Relaxed structures from a DFT study of HCHO adsorbed on Ir(111) precovered with 13.6 F per nm²

They can include metastable forms and reference structures, such as a clean host or a free molecule. Learned potentials proposed many of the starting structures, and made any amorphous part.

A slab (CF14H2Ir96O), relaxed in rev-vdW-DF2 with the first 64 atoms held:
114
Lattice="10.9144 0 0 -5.4572 9.4522 0 0 0 27.5" pbc="T T F"
Ir 1.364 0.788 6
Ir 4.093 0.788 6
Ir 6.822 0.788 6
Ir 9.55 0.788 6
Ir 0 3.151 6
Ir 2.729 3.151 6
Ir 5.457 3.151 6
Ir 8.186 3.151 6
Ir -1.364 5.514 6
Ir 1.364 5.514 6
Ir 4.093 5.514 6
Ir 6.822 5.514 6
Ir -2.729 7.877 6
Ir 0 7.877 6
Ir 2.729 7.877 6
Ir 5.457 7.877 6
Ir 0 0 8.228
Ir 2.729 0 8.228
Ir 5.457 0 8.228
Ir 8.186 0 8.228
Ir -1.364 2.363 8.228
Ir 1.364 2.363 8.228
Ir 4.093 2.363 8.228
Ir 6.822 2.363 8.228
Ir -2.729 4.726 8.228
Ir 0 4.726 8.228
Ir 2.729 4.726 8.228
Ir 5.457 4.726 8.228
Ir -4.093 7.089 8.228
Ir -1.364 7.089 8.228
Ir 1.364 7.089 8.228
Ir 4.093 7.089 8.228
Ir 0 1.575 10.456
Ir 2.729 1.575 10.456
Ir 5.457 1.575 10.456
Ir 8.186 1.575 10.456
Ir -1.364 3.938 10.456
Ir 1.364 3.938 10.456
Ir 4.093 3.938 10.456
Ir 6.822 3.938 10.456
Ir -2.729 6.301 10.456
Ir 0 6.301 10.456
Ir 2.729 6.301 10.456
Ir 5.457 6.301 10.456
Ir -4.093 8.665 10.456
Ir -1.364 8.665 10.456
Ir 1.364 8.665 10.456
Ir 4.093 8.665 10.456
Ir 1.364 0.788 12.684
Ir 4.093 0.788 12.684
Ir 6.822 0.788 12.684
Ir 9.55 0.788 12.684
Ir 0 3.151 12.684
Ir 2.729 3.151 12.684
Ir 5.457 3.151 12.684
Ir 8.186 3.151 12.684
Ir -1.364 5.514 12.684
Ir 1.364 5.514 12.684
Ir 4.093 5.514 12.684
Ir 6.822 5.514 12.684
Ir -2.729 7.877 12.684
Ir 0 7.877 12.684
Ir 2.729 7.877 12.684
Ir 5.457 7.877 12.684
Ir 2.732 0.001 14.947
Ir 5.463 0 14.94
Ir -1.359 2.355 14.945
Ir 1.372 2.352 14.946
Ir 4.099 2.358 14.947
Ir 6.828 2.359 14.946
Ir -2.724 4.72 14.94
Ir 0.007 4.703 14.905
Ir 2.737 4.715 14.932
Ir 5.46 4.726 14.944
Ir -4.09 7.084 14.946
Ir -1.376 7.096 14.905
Ir 1.383 7.094 14.897
Ir 4.111 7.09 14.934
Ir 2.74 9.449 14.942
Ir -5.449 9.449 14.95
Ir 0.017 6.298 17.015
Ir 0.009 1.573 17.097
Ir 2.736 1.57 17.097
Ir 5.464 1.566 17.093
Ir 8.194 1.569 17.092
Ir 4.091 3.942 17.089
Ir 6.832 3.937 17.091
Ir -1.342 3.952 17.092
Ir 1.361 3.956 17.092
Ir -2.693 6.296 17.088
Ir 2.7 6.3 17.113
Ir 5.461 6.297 17.09
Ir -1.341 8.636 17.09
Ir 1.363 8.64 17.095
Ir -4.079 8.656 17.096
Ir 4.095 8.652 17.094
F 0.011 1.57 18.989
F 2.742 1.566 18.989
F 5.467 1.565 18.985
F 8.198 1.57 18.985
F 4.093 3.94 18.99
F 6.838 3.937 18.983
F -1.319 3.983 18.996
F 1.353 3.96 19.022
F -2.66 6.294 18.991
F 5.478 6.296 18.986
F -1.323 8.607 18.996
F 1.349 8.625 19.024
F 4.097 8.646 18.995
F -4.074 8.651 18.989
O 2.771 6.291 19.172
H 0.758 6.303 19.605
C 1.811 6.294 19.944
H 2.031 6.287 21.024

A slab (CF14H2Ir96O), relaxed in rev-vdW-DF2 with the first 64 atoms held:
114
Lattice="10.9144 0 0 -5.4572 9.4522 0 0 0 27.5" pbc="T T F"
Ir 1.364 0.788 6
Ir 4.093 0.788 6
Ir 6.822 0.788 6
Ir 9.55 0.788 6
Ir 0 3.151 6
Ir 2.729 3.151 6
Ir 5.457 3.151 6
Ir 8.186 3.151 6
Ir -1.364 5.514 6
Ir 1.364 5.514 6
Ir 4.093 5.514 6
Ir 6.822 5.514 6
Ir -2.729 7.877 6
Ir 0 7.877 6
Ir 2.729 7.877 6
Ir 5.457 7.877 6
Ir 0 0 8.228
Ir 2.729 0 8.228
Ir 5.457 0 8.228
Ir 8.186 0 8.228
Ir -1.364 2.363 8.228
Ir 1.364 2.363 8.228
Ir 4.093 2.363 8.228
Ir 6.822 2.363 8.228
Ir -2.729 4.726 8.228
Ir 0 4.726 8.228
Ir 2.729 4.726 8.228
Ir 5.457 4.726 8.228
Ir -4.093 7.089 8.228
Ir -1.364 7.089 8.228
Ir 1.364 7.089 8.228
Ir 4.093 7.089 8.228
Ir 0 1.575 10.456
Ir 2.729 1.575 10.456
Ir 5.457 1.575 10.456
Ir 8.186 1.575 10.456
Ir -1.364 3.938 10.456
Ir 1.364 3.938 10.456
Ir 4.093 3.938 10.456
Ir 6.822 3.938 10.456
Ir -2.729 6.301 10.456
Ir 0 6.301 10.456
Ir 2.729 6.301 10.456
Ir 5.457 6.301 10.456
Ir -4.093 8.665 10.456
Ir -1.364 8.665 10.456
Ir 1.364 8.665 10.456
Ir 4.093 8.665 10.456
Ir 1.364 0.788 12.684
Ir 4.093 0.788 12.684
Ir 6.822 0.788 12.684
Ir 9.55 0.788 12.684
Ir 0 3.151 12.684
Ir 2.729 3.151 12.684
Ir 5.457 3.151 12.684
Ir 8.186 3.151 12.684
Ir -1.364 5.514 12.684
Ir 1.364 5.514 12.684
Ir 4.093 5.514 12.684
Ir 6.822 5.514 12.684
Ir -2.729 7.877 12.684
Ir 0 7.877 12.684
Ir 2.729 7.877 12.684
Ir 5.457 7.877 12.684
Ir 9.556 2.341 14.91
Ir 1.371 2.36 14.938
Ir 4.099 2.361 14.945
Ir 6.824 2.354 14.94
Ir 0.018 4.734 14.908
Ir 2.74 4.723 14.944
Ir 5.46 4.724 14.941
Ir 8.177 4.724 14.898
Ir -4.089 7.091 14.938
Ir -1.351 7.089 14.933
Ir 1.376 7.09 14.943
Ir 4.1 7.085 14.949
Ir -5.451 9.446 14.94
Ir -2.72 9.446 14.942
Ir 0.006 9.449 14.947
Ir 2.732 9.444 14.945
Ir -1.361 3.939 17.022
Ir -0.007 1.593 17.085
Ir 2.732 1.573 17.088
Ir 5.465 1.569 17.093
Ir 8.203 1.588 17.094
Ir 1.348 3.937 17.086
Ir 4.101 3.937 17.093
Ir 6.849 3.931 17.084
Ir -2.714 6.278 17.123
Ir 0.002 6.282 17.088
Ir 2.74 6.295 17.095
Ir 5.483 6.295 17.096
Ir -1.365 8.646 17.096
Ir -4.087 8.663 17.08
Ir 1.372 8.66 17.095
Ir 4.102 8.663 17.095
F -0.025 1.633 18.986
F 2.733 1.578 18.982
F 5.465 1.561 18.986
F 8.225 1.615 18.995
F 1.32 3.936 18.988
F 4.102 3.934 18.986
F 6.847 3.899 18.997
F 0.034 6.268 18.998
F 2.748 6.292 18.988
F 5.512 6.3 19.011
F -1.381 8.619 19.009
F -4.125 8.744 18.993
F 1.375 8.661 18.988
F 4.103 8.663 18.989
O -2.498 5.928 19.167
H -3.486 7.426 20.145
C -2.89 6.504 20.182
H -2.605 6.038 21.14

A slab (CF14H2Ir96O), relaxed in rev-vdW-DF2 with the first 64 atoms held:
114
Lattice="10.9144 0 0 -5.4572 9.4522 0 0 0 27.5" pbc="T T F"
Ir 1.364 0.788 6
Ir 4.093 0.788 6
Ir 6.822 0.788 6
Ir 9.55 0.788 6
Ir 0 3.151 6
Ir 2.729 3.151 6
Ir 5.457 3.151 6
Ir 8.186 3.151 6
Ir -1.364 5.514 6
Ir 1.364 5.514 6
Ir 4.093 5.514 6
Ir 6.822 5.514 6
Ir -2.729 7.877 6
Ir 0 7.877 6
Ir 2.729 7.877 6
Ir 5.457 7.877 6
Ir 0 0 8.228
Ir 2.729 0 8.228
Ir 5.457 0 8.228
Ir 8.186 0 8.228
Ir -1.364 2.363 8.228
Ir 1.364 2.363 8.228
Ir 4.093 2.363 8.228
Ir 6.822 2.363 8.228
Ir -2.729 4.726 8.228
Ir 0 4.726 8.228
Ir 2.729 4.726 8.228
Ir 5.457 4.726 8.228
Ir -4.093 7.089 8.228
Ir -1.364 7.089 8.228
Ir 1.364 7.089 8.228
Ir 4.093 7.089 8.228
Ir 0 1.575 10.456
Ir 2.729 1.575 10.456
Ir 5.457 1.575 10.456
Ir 8.186 1.575 10.456
Ir -1.364 3.938 10.456
Ir 1.364 3.938 10.456
Ir 4.093 3.938 10.456
Ir 6.822 3.938 10.456
Ir -2.729 6.301 10.456
Ir 0 6.301 10.456
Ir 2.729 6.301 10.456
Ir 5.457 6.301 10.456
Ir -4.093 8.665 10.456
Ir -1.364 8.665 10.456
Ir 1.364 8.665 10.456
Ir 4.093 8.665 10.456
Ir 1.364 0.788 12.684
Ir 4.093 0.788 12.684
Ir 6.822 0.788 12.684
Ir 9.55 0.788 12.684
Ir 0 3.151 12.684
Ir 2.729 3.151 12.684
Ir 5.457 3.151 12.684
Ir 8.186 3.151 12.684
Ir -1.364 5.514 12.684
Ir 1.364 5.514 12.684
Ir 4.093 5.514 12.684
Ir 6.822 5.514 12.684
Ir -2.729 7.877 12.684
Ir 0 7.877 12.684
Ir 2.729 7.877 12.684
Ir 5.457 7.877 12.684
Ir 2.718 0.005 14.903
Ir 5.482 0.008 14.907
Ir 1.367 2.365 14.945
Ir 4.099 2.362 14.94
Ir 6.829 2.362 14.945
Ir 0.005 4.719 14.942
Ir 2.733 4.722 14.946
Ir 5.466 4.724 14.944
Ir 8.19 4.711 14.934
Ir -1.358 7.07 14.898
Ir 1.372 7.085 14.939
Ir 4.097 7.087 14.947
Ir 6.819 7.087 14.932
Ir 2.739 9.449 14.947
Ir 5.456 9.451 14.945
Ir -1.357 2.359 14.95
Ir -1.361 8.653 17.015
Ir 2.748 1.546 17.088
Ir 0.013 1.568 17.095
Ir 5.454 1.55 17.092
Ir 8.192 1.569 17.098
Ir -1.359 3.944 17.094
Ir 1.37 3.935 17.094
Ir 4.101 3.93 17.091
Ir 6.831 3.936 17.089
Ir -2.704 6.323 17.118
Ir -0.007 6.318 17.092
Ir 2.731 6.3 17.091
Ir 5.474 6.3 17.091
Ir -4.058 8.657 17.091
Ir 1.347 8.66 17.091
Ir 4.101 8.66 17.096
F 2.768 1.516 18.993
F 5.44 1.517 18.994
F 0.017 1.568 18.988
F 8.193 1.566 18.99
F -1.357 3.945 18.995
F 1.375 3.931 18.986
F 4.104 3.925 18.984
F 6.829 3.924 18.985
F -0.004 6.338 19.021
F 2.735 6.298 18.984
F 5.479 6.3 18.991
F -4.048 8.665 19.021
F 1.317 8.659 18.996
F 4.103 8.657 18.989
O -2.739 6.27 19.177
H -1.731 8.015 19.601
C -2.263 7.108 19.945
H -2.382 6.929 21.025

A slab (CF14H2Ir96O), relaxed in rev-vdW-DF2 with the first 64 atoms held:
114
Lattice="10.9144 0 0 -5.4572 9.4522 0 0 0 27.5" pbc="T T F"
Ir 1.364 0.788 6
Ir 4.093 0.788 6
Ir 6.822 0.788 6
Ir 9.55 0.788 6
Ir 0 3.151 6
Ir 2.729 3.151 6
Ir 5.457 3.151 6
Ir 8.186 3.151 6
Ir -1.364 5.514 6
Ir 1.364 5.514 6
Ir 4.093 5.514 6
Ir 6.822 5.514 6
Ir -2.729 7.877 6
Ir 0 7.877 6
Ir 2.729 7.877 6
Ir 5.457 7.877 6
Ir 0 0 8.228
Ir 2.729 0 8.228
Ir 5.457 0 8.228
Ir 8.186 0 8.228
Ir -1.364 2.363 8.228
Ir 1.364 2.363 8.228
Ir 4.093 2.363 8.228
Ir 6.822 2.363 8.228
Ir -2.729 4.726 8.228
Ir 0 4.726 8.228
Ir 2.729 4.726 8.228
Ir 5.457 4.726 8.228
Ir -4.093 7.089 8.228
Ir -1.364 7.089 8.228
Ir 1.364 7.089 8.228
Ir 4.093 7.089 8.228
Ir 0 1.575 10.456
Ir 2.729 1.575 10.456
Ir 5.457 1.575 10.456
Ir 8.186 1.575 10.456
Ir -1.364 3.938 10.456
Ir 1.364 3.938 10.456
Ir 4.093 3.938 10.456
Ir 6.822 3.938 10.456
Ir -2.729 6.301 10.456
Ir 0 6.301 10.456
Ir 2.729 6.301 10.456
Ir 5.457 6.301 10.456
Ir -4.093 8.665 10.456
Ir -1.364 8.665 10.456
Ir 1.364 8.665 10.456
Ir 4.093 8.665 10.456
Ir 1.364 0.788 12.684
Ir 4.093 0.788 12.684
Ir 6.822 0.788 12.684
Ir 9.55 0.788 12.684
Ir 0 3.151 12.684
Ir 2.729 3.151 12.684
Ir 5.457 3.151 12.684
Ir 8.186 3.151 12.684
Ir -1.364 5.514 12.684
Ir 1.364 5.514 12.684
Ir 4.093 5.514 12.684
Ir 6.822 5.514 12.684
Ir -2.729 7.877 12.684
Ir 0 7.877 12.684
Ir 2.729 7.877 12.684
Ir 5.457 7.877 12.684
Ir 0.017 0.009 14.905
Ir 8.176 0.004 14.909
Ir -1.358 2.361 14.936
Ir 1.374 2.365 14.941
Ir 4.1 2.36 14.947
Ir 6.824 2.363 14.944
Ir -2.722 4.72 14.944
Ir 0.002 4.726 14.943
Ir 2.734 4.719 14.943
Ir 5.471 4.72 14.943
Ir -4.089 7.089 14.934
Ir -1.353 7.091 14.939
Ir 1.371 7.083 14.94
Ir 4.097 7.068 14.912
Ir -2.716 9.447 14.939
Ir 0.002 9.45 14.944
Ir 4.099 8.661 17.028
Ir 8.204 1.549 17.088
Ir -0.002 1.556 17.085
Ir 2.735 1.567 17.092
Ir 5.468 1.567 17.093
Ir -1.354 3.925 17.085
Ir 1.374 3.936 17.089
Ir 4.103 3.938 17.095
Ir 6.83 3.933 17.091
Ir -2.734 6.311 17.128
Ir 0.007 6.3 17.091
Ir 2.749 6.313 17.092
Ir 5.461 6.317 17.092
Ir -4.112 8.664 17.073
Ir -1.36 8.656 17.09
Ir 1.395 8.658 17.09
F -0.015 1.54 18.986
F 8.221 1.519 18.989
F 2.735 1.561 18.988
F 5.473 1.562 18.986
F -1.323 3.876 18.982
F 1.379 3.934 18.983
F 4.106 3.938 18.988
F 6.823 3.904 18.991
F 0.026 6.3 18.996
F 2.772 6.34 18.993
F 5.46 6.348 19.011
F -4.213 8.717 18.994
F -1.346 8.66 19.005
F 1.424 8.658 18.992
O -2.643 6.057 19.169
C -2.762 6.707 20.206
H -3.033 7.769 20.219
H -2.583 6.144 21.139
